Relaxed point defects in CuCNS (P63mc)

Each is one defect in a periodic cell, named by the atoms that it adds and removes. Nearby atoms may have rearranged, and its site needn't be the most stable one. Unless it was free, the lattice is the bulk crystal's, which may come from another functional.

Te in place of one S atom (C14Cu14N14S13Te), loosely relaxed in r2SCAN:
56
Lattice="1.8945 9.8439 0 -7.5778 6.5626 0 -1.8945 3.2813 10.9145" pbc="T T T"
Cu -1.878 5.458 0.001
N -0.027 2.194 1.748
N -5.659 5.485 1.87
N -1.863 5.485 1.881
N -3.784 8.779 1.872
N -0.021 8.775 1.879
N -5.676 12.02 1.873
N -1.886 11.971 1.878
C -7.606 8.737 2.913
C -5.646 5.464 3.04
C -0.015 8.735 3.049
C -3.773 8.775 3.042
C -1.927 11.97 3.047
C -5.673 12.062 3.043
C -1.902 5.491 3.05
S -1.965 5.503 4.7
S -0.01 8.669 4.699
S -3.747 8.765 4.694
S -1.992 11.984 4.699
S -5.668 12.114 4.695
S -3.728 15.281 4.689
Te -7.597 8.747 4.925
Cu -3.771 4.304 5.45
Cu -5.476 7.544 5.542
Cu -1.907 7.657 5.455
Cu -0.269 10.769 5.545
Cu -3.886 10.913 5.467
Cu -7.573 11.215 5.494
Cu -5.64 14.292 5.451
N -1.9 7.677 7.326
N -3.862 10.932 7.347
N -1.901 14.16 7.32
N -5.653 14.283 7.333
N -5.447 7.513 7.414
N -0.253 10.787 7.42
N -7.562 11.212 7.371
C -1.89 7.688 8.494
C -3.83 10.936 8.517
C -7.549 11.084 8.534
C -1.911 14.175 8.49
C -5.664 14.261 8.503
C -5.544 7.57 8.579
C -0.136 10.858 8.583
S -1.884 7.67 10.146
S -1.883 14.198 10.14
S -5.668 7.639 10.224
S -7.554 10.941 10.177
S -3.797 10.932 10.171
S -5.675 14.233 10.158
S -7.57 17.512 10.224
Cu -1.9 5.479 10.795
Cu -7.567 8.758 10.904
Cu -1.912 12.025 10.913
Cu -5.673 12.057 10.902
Cu -7.579 15.312 10.905
Cu -3.758 15.276 10.909

Te in place of one S atom (C14Cu14N14S13Te, charge -2), loosely relaxed in r2SCAN:
56
Lattice="1.8945 9.8439 0 -7.5778 6.5626 0 -1.8945 3.2813 10.9145" pbc="T T T"
Cu -1.915 5.589 0.044
Cu -3.817 8.796 0.053
Cu -1.86 12.18 0.106
N -0.235 9.242 1.57
N -5.769 5.485 1.756
N -1.992 5.527 1.912
N -3.808 8.645 1.919
N -7.522 8.787 1.86
N -5.589 12.151 1.856
N -2.017 12.324 1.981
C -0.536 9.812 2.551
C -3.803 15.213 2.921
C -7.571 8.669 3.022
C -5.613 11.8 2.977
C -1.982 5.325 3.069
C -3.731 8.549 3.083
C -2.043 12.098 3.131
S 0.217 7.824 4.453
S -5.762 11.229 4.491
S -3.706 15.067 4.559
S -1.913 5.069 4.67
S -3.634 8.429 4.721
S -1.996 11.805 4.745
Te -7.727 8.428 5.013
Cu -3.807 4.119 5.441
Cu 0.021 9.821 5.421
Cu -3.804 10.648 5.423
Cu -5.496 7.338 5.475
Cu -1.617 7.763 5.642
Cu -7.315 12.511 5.679
Cu -5.634 14.543 5.726
N -0.259 10.457 7.206
N -3.913 10.722 7.297
N -1.936 14.238 7.302
N -5.412 7.392 7.369
N -7.47 11.729 7.372
N -2.062 7.707 7.451
N -5.275 14.425 7.53
C -0.143 10.719 8.344
C -5.527 7.559 8.522
C -3.903 10.837 8.462
C -7.523 11.398 8.496
C -1.932 14.363 8.467
C -1.993 7.732 8.62
C -5.432 14.347 8.689
S -7.582 17.574 9.978
S -7.594 11.045 10.111
S -3.834 11.007 10.106
S -1.92 14.353 10.119
S -5.671 7.756 10.156
S -1.889 7.769 10.269
S -5.646 14.29 10.323
Cu -1.862 11.958 10.725
Cu -7.603 8.826 10.781
Cu -1.927 5.538 10.897
Cu -7.559 15.492 10.898

Te in place of one S atom (C14Cu14N14S13Te, charge -1, atomic moments summing to 0.6 μB), loosely relaxed in r2SCAN:
56
Lattice="1.8945 9.8439 0 -7.5778 6.5626 0 -1.8945 3.2813 10.9145" pbc="T T T"
Cu -3.777 8.701 0.002
Cu -0.048 8.681 0.01
Cu -5.662 11.94 0.004
Cu -1.854 11.911 -0.001
N -7.589 8.287 1.644
N -5.596 5.407 1.849
N -1.841 5.485 1.872
N -0.123 8.67 1.89
N -3.769 8.773 1.881
N -1.876 11.919 1.881
N -5.662 11.993 1.882
C -7.659 7.832 2.727
C -5.628 5.494 3.016
C -1.91 5.561 3.038
C -1.929 11.989 3.049
C -5.66 12.122 3.045
C -0.073 8.74 3.056
C -3.768 8.824 3.051
S -1.987 5.631 4.684
S -0.008 8.83 4.705
S -3.776 8.886 4.701
S -1.991 12.082 4.695
S -5.666 12.261 4.688
S -3.75 15.431 4.662
Te -7.63 8.907 4.896
Cu -3.802 4.423 5.383
Cu -1.897 7.809 5.449
Cu -5.631 14.444 5.44
Cu -3.897 11.035 5.454
Cu -7.599 11.356 5.477
Cu -5.565 7.705 5.571
Cu -0.202 10.938 5.618
N -1.901 7.73 7.326
N -3.889 10.982 7.334
N -1.947 14.176 7.263
N -5.641 14.361 7.325
N -5.334 7.504 7.428
N -7.516 11.426 7.358
N -0.387 10.774 7.477
C -1.95 14.127 8.433
C -1.882 7.675 8.494
C -3.844 10.92 8.502
C -7.486 11.167 8.5
C -5.651 14.269 8.492
C -5.45 7.515 8.593
C -0.221 10.81 8.635
S -7.514 10.881 10.126
S -1.886 14.121 10.085
S -5.662 14.165 10.145
S -5.619 7.548 10.236
S -1.856 7.581 10.151
S -3.792 10.854 10.153
S -7.589 17.428 10.273
Cu -1.874 5.42 10.742
Cu -7.546 8.68 10.881
Cu -3.724 8.67 10.908

Te in place of one S atom (C14Cu14N14S13Te, charge +1, atomic moments summing to 0.9 μB), loosely relaxed in r2SCAN:
56
Lattice="1.8945 9.8439 0 -7.5778 6.5626 0 -1.8945 3.2813 10.9145" pbc="T T T"
N -0.03 2.195 1.77
N -5.659 5.482 1.875
N -1.86 5.493 1.881
N -3.781 8.775 1.874
N -0.017 8.777 1.877
N -5.678 12.015 1.871
N -1.883 11.967 1.875
C -7.613 8.74 2.933
C -5.648 5.459 3.044
C -1.897 5.506 3.049
C -0.009 8.743 3.045
C -3.778 8.767 3.043
C -5.68 12.046 3.039
C -1.921 11.968 3.043
S -1.964 5.53 4.706
S 0.012 8.681 4.702
S -3.772 8.774 4.702
S -1.977 12.007 4.701
S -5.671 12.079 4.699
S -3.746 15.262 4.701
Te -7.605 8.737 4.966
Cu -3.762 4.322 5.446
Cu -1.911 7.69 5.446
Cu -3.838 10.944 5.445
Cu -5.652 14.248 5.445
Cu -5.49 7.534 5.536
Cu -0.289 10.755 5.536
Cu -7.582 11.23 5.494
N -1.895 7.685 7.322
N -3.849 10.934 7.332
N -1.885 14.159 7.318
N -5.654 14.265 7.328
N -5.455 7.513 7.415
N -0.244 10.796 7.418
N -7.574 11.201 7.377
C -1.888 7.687 8.49
C -3.819 10.937 8.501
C -7.557 11.077 8.539
C -5.666 14.248 8.497
C -1.895 14.176 8.486
C -5.549 7.571 8.579
C -0.127 10.864 8.579
S -1.888 7.671 10.143
S -1.882 14.201 10.139
S -5.664 7.629 10.226
S -7.554 10.948 10.185
S -3.791 10.931 10.156
S -5.678 14.231 10.152
S -7.573 17.505 10.223
Cu -1.908 5.487 10.816
Cu -3.783 8.747 10.913
Cu -7.565 8.76 10.904
Cu -1.917 12.029 10.909
Cu -5.67 12.057 10.902
Cu -7.584 15.311 10.903
Cu -3.767 15.261 10.907
